Relaxed crystal structures

W3SeS5 (Cmc21), relaxed in r2SCAN+rVV10:
{"group": "Cmc2_1", "cell": {"a": 9.57, "b": 5.525, "c": 12.642}, "sites": [["W", "4a", 0, 0.3294, 0.25], ["W", "8b", 0.3317, 0.3342, 0.2503], ["S", "4a", 0, 0.6664, 0.1292], ["S", "8b", 0.333, 0.6656, 0.1265], ["Se", "4a", 0, 0.6656, 0.3859], ["S", "8b", 0.3334, 0.666, 0.3732]]}

W3SeS5 (Cc), relaxed in r2SCAN+rVV10:
{"group": "Cc", "cell": {"a": 9.57, "b": 5.525, "c": 13.034, "beta": 104.09}, "sites": [["W", "4a", 0.0833, 0.0806, 0.2502], ["W", "4a", 0.415, 0.0853, 0.2502], ["W", "4a", 0.7515, 0.0853, 0.25], ["S", "4a", 0.0429, 0.4168, 0.1291], ["S", "4a", 0.3759, 0.4168, 0.1264], ["S", "4a", 0.7089, 0.4176, 0.1264], ["Se", "4a", 0.1283, 0.4172, 0.3858], ["S", "4a", 0.4573, 0.4171, 0.3731], ["S", "4a", 0.7908, 0.4169, 0.3731]]}

ReSeS (P-1), relaxed in r2SCAN+rVV10:
{"group": "P-1", "cell": {"a": 6.484, "b": 6.645, "c": 6.549, "alpha": 89.76, "beta": 75.03, "gamma": 118.58}, "sites": [["Re", "2i", 0.0105, 0.2066, -0.0027], ["Re", "2i", 0.4358, 0.182, -0.0085], ["S", "2i", 0.7604, 0.8968, 0.2775], ["S", "2i", 0.2332, 0.8553, 0.245], ["Se", "2i", 0.2745, 0.3972, 0.2314], ["Se", "2i", 0.7474, 0.3722, 0.207]]}

ReSeS (F-43m), relaxed in r2SCAN+rVV10:
{"group": "F-43m", "cell": {"a": 9.647}, "sites": [["Re", "16e", 0.602, 0.602, 0.602], ["S", "16e", 0.3659, 0.3659, 0.3659], ["Se", "16e", 0.8714, 0.8714, 0.8714]]}

B2SeS (R3m), relaxed in r2SCAN+rVV10:
{"group": "R3m", "cell": {"a": 3.156, "c": 20.815}, "sites": [["B", "3a", 0, 0, 0.0405], ["B", "3a", 0, 0, 0.9594], ["S", "3a", 0, 0, 0.7464], ["Se", "3a", 0, 0, 0.2476]]}

B3Se2S (P-3m1), relaxed in r2SCAN+rVV10:
{"group": "P-3m1", "cell": {"a": 3.19, "c": 20.964}, "sites": [["B", "2c", 0, 0, 0.0404], ["S", "2d", "1/3", "2/3", 0.9212], ["Se", "2c", 0, 0, 0.2451], ["B", "2d", "1/3", "2/3", 0.7103], ["B", "2d", "1/3", "2/3", 0.6301], ["Se", "2d", "1/3", "2/3", 0.4145]]}

B5Se2S3 (R-3m), relaxed in r2SCAN+rVV10:
{"group": "R-3m", "cell": {"a": 3.136, "c": 103.763}, "sites": [["B", "6c", 0, 0, 0.0082], ["S", "6c", 0, 0, 0.3494], ["S", "6c", 0, 0, 0.0489], ["B", "6c", 0, 0, 0.3901], ["B", "6c", 0, 0, 0.4065], ["S", "6c", 0, 0, 0.7477], ["Se", "6c", 0, 0, 0.4482], ["B", "6c", 0, 0, 0.7906], ["B", "6c", 0, 0, 0.8068], ["Se", "6c", 0, 0, 0.1493]]}
